Relaxed structures from a DFT study of S on O's site next to a vacancy of Si in SiO2 (P3221)

They can include metastable forms, forms that only their symmetry keeps from distorting, and reference structures, such as a clean host or a free molecule. Many lattices were held, and may come from another functional. Learned potentials proposed many of the starting structures, and made any amorphous part.

A supercell with the defect (95 O, 1 S and 47 Si atoms, charge -2), relaxed in r2SCAN:
143
Lattice="-12.2981 4.2602 0 -2.4596 -12.7805 0 7.3788 4.2602 10.8321" pbc="T T T"
Si -6.064 -1.967 -0.001
O -2.442 -9.251 0.075
Si -8.664 -6.307 0.064
O -4.619 -10.345 0.379
O -9.43 -1.782 0.607
O -4.612 -1.664 0.618
O -7.077 2.627 0.564
O -2.199 -6.072 0.694
O -7.236 -6.187 0.796
O -12.012 2.449 0.808
O -12.429 -6.395 0.963
O -2.184 -2.603 1.014
O -4.693 -6.772 1.078
O -9.793 -6.673 1.135
O -11.941 -2.309 1.119
O -9.481 1.831 1.112
O -4.648 1.765 1.124
O -7.012 -2.54 1.186
Si -3.237 -10.319 1.253
S -1.51 -11.543 1.448
Si -3.541 -2.136 1.743
Si -6.11 2.066 1.733
Si -1.087 -6.41 1.811
Si -8.483 -2.3 1.806
Si -6.079 -6.563 1.855
Si -10.886 1.988 1.872
Si -11.165 -6.571 1.966
O -1.456 1.024 2.294
O -9.07 -3.663 2.436
O -6.706 0.711 2.38
O -3.461 -9.272 2.504
O -4.115 -3.439 2.499
O -11.312 0.555 2.496
O -1.334 -7.762 2.627
O -6.449 -7.918 2.652
O -3.263 -0.914 2.74
O -11.284 -7.928 2.838
O -5.939 -5.335 2.894
O -1.092 -5.208 2.893
O -6.002 3.174 2.904
O -11.04 -5.312 2.989
O -8.421 -1.186 2.972
O 1.591 -1.285 3.142
Si -2.353 0.288 3.379
Si -2.503 -8.469 3.481
Si -10.036 -4.222 3.615
Si -5.031 -4.197 3.583
Si -0.091 -4.174 3.61
Si -7.506 -0.006 3.585
Si -7.533 -8.545 3.678
Si -9.831 4.123 3.867
O -0.95 -2.925 4.147
O -8.465 -7.347 4.225
O -3.434 -7.344 4.173
O -3.448 1.215 4.183
O -6.022 -3.144 4.278
O -10.877 -3.016 4.272
O -8.471 1.021 4.358
O -1.765 -9.343 4.625
O -1.484 -0.408 4.59
O 1.473 0.892 4.596
O -4.072 -4.854 4.702
O -6.458 -0.603 4.654
O -9.114 -4.874 4.77
O 0.683 -4.848 4.858
O -4.359 3.527 4.939
O -8.873 3.481 5.016
Si -3.588 -6.252 5.341
Si -1.112 -1.799 5.303
Si -8.557 -6.245 5.403
Si -6.09 -1.987 5.405
Si 1.272 -6.214 5.485
Si -3.692 2.149 5.474
Si 1.281 2.214 5.478
Si -8.533 2.025 5.625
O -7.109 -5.979 6.046
O -2.164 -6.023 6.054
O -4.68 -1.757 6.12
O 0.285 -1.613 6.099
O -2.26 2.503 6.144
O 2.718 2.599 6.128
O -9.626 -1.665 6.204
O -4.651 -6.82 6.404
O -7.209 -2.434 6.448
O -2.19 -2.33 6.377
O -7.152 1.996 6.441
O -7.116 5.985 6.532
O 0.256 -6.801 6.6
O 2.601 -2.687 6.636
O -4.63 1.485 6.637
O 0.261 1.873 6.679
Si -1.207 -6.566 7.231
Si -6.05 -6.524 7.154
Si -3.593 -2.294 7.192
Si 3.746 1.984 7.218
Si 1.189 -2.259 7.267
Si -8.547 -2.223 7.297
Si -1.218 2.04 7.281
Si -5.992 1.678 7.527
O -4.131 4.837 7.719
O -1.735 -7.971 7.829
O -3.942 -3.757 7.756
O 3.195 0.586 7.817
O 3.209 -7.902 7.857
O 0.515 -3.592 7.86
O -1.649 0.618 7.896
O -5.869 -5.484 8.339
O -1.193 -5.48 8.423
O -3.452 -1.21 8.39
O 3.898 3.02 8.437
O 3.845 -5.385 8.455
O 1.365 -1.175 8.459
O -6.314 0.4 8.477
O -5.86 3.006 8.458
O -1.2 3.15 8.46
Si -5.13 -4.102 8.9
Si 2.332 -8.557 9.042
Si -2.58 -0.042 9.04
Si 2.307 0.001 9.037
Si -4.95 4.237 8.966
Si -0.216 4.29 9.044
Si -0.302 -4.297 9.056
O -6.087 -2.915 9.127
Si 4.73 -4.429 9.419
O 1.275 -7.489 9.636
O 3.832 -3.045 9.586
O -5.845 5.401 9.634
O -1.077 5.518 9.617
O -3.51 1.109 9.695
O 1.395 1.181 9.658
O -1.239 -3.201 9.769
O 0.713 -4.928 10.132
O -3.913 3.694 10.084
O -4.224 -4.734 10.161
O -1.614 -0.628 10.2
O 3.261 -0.573 10.21
O 5.767 3.623 10.185
O 0.705 3.657 10.217
Si -1.179 6.683 10.747
Si 1.271 -6.316 10.756
Si 3.748 -2.005 10.805
Si 6.297 2.236 10.819
Si -3.513 2.303 10.786
